Relaxed point defects in LaPt3Ga2 (P6/mmm)

Each is one defect in a periodic cell, named by the atoms that it adds and removes. Nearby atoms may have rearranged, and its site needn't be the most stable one. Unless it was free, the lattice is the bulk crystal's, which may come from another functional.

One La vacancy (Ga18La8Pt27), relaxed in r2SCAN:
53
Lattice="-8.4475 -4.8772 0 8.4475 -4.8772 0 0 0 11.9906" pbc="T T T"
Ga 0 -6.773 0
La -2.816 -4.877 0
La 2.816 -4.877 0
Ga -5.866 -3.386 0
Ga 5.866 -3.386 0
Ga 0 -2.981 0
Ga -2.582 -1.491 0
Ga 2.582 -1.491 0
Pt 0 -4.877 1.832
Pt -4.224 -2.439 1.832
Pt 4.224 -2.439 1.832
Pt -1.446 -7.25 2.073
Pt 1.446 -7.25 2.073
Pt -5.556 -4.877 2.073
Pt 5.556 -4.877 2.073
Pt -1.446 -2.504 2.073
Pt 1.446 -2.504 2.073
La 0 0 3.769
Ga 0 -6.462 4.003
La -2.816 -4.877 3.976
La 2.816 -4.877 3.976
Ga 0 -3.292 4.003
Ga -5.596 -3.231 4.003
Ga 5.596 -3.231 4.003
Ga -2.851 -1.646 4.003
Ga 2.851 -1.646 4.003
Pt -1.396 -7.336 5.995
Pt 1.396 -7.336 5.995
Pt -5.655 -4.877 5.995
Pt 0 -4.877 5.995
Pt 5.655 -4.877 5.995
Pt -4.224 -2.439 5.995
Pt -1.396 -2.419 5.995
Pt 1.396 -2.419 5.995
Pt 4.224 -2.439 5.995
Ga 0 -6.462 7.987
La -2.816 -4.877 8.014
La 2.816 -4.877 8.014
Ga 0 -3.292 7.987
Ga -5.596 -3.231 7.987
Ga 5.596 -3.231 7.987
Ga -2.851 -1.646 7.987
Ga 2.851 -1.646 7.987
La 0 0 8.221
Pt -1.446 -7.25 9.918
Pt 1.446 -7.25 9.918
Pt -5.556 -4.877 9.918
Pt 5.556 -4.877 9.918
Pt -1.446 -2.504 9.918
Pt 1.446 -2.504 9.918
Pt 0 -4.877 10.158
Pt -4.224 -2.439 10.158
Pt 4.224 -2.439 10.158
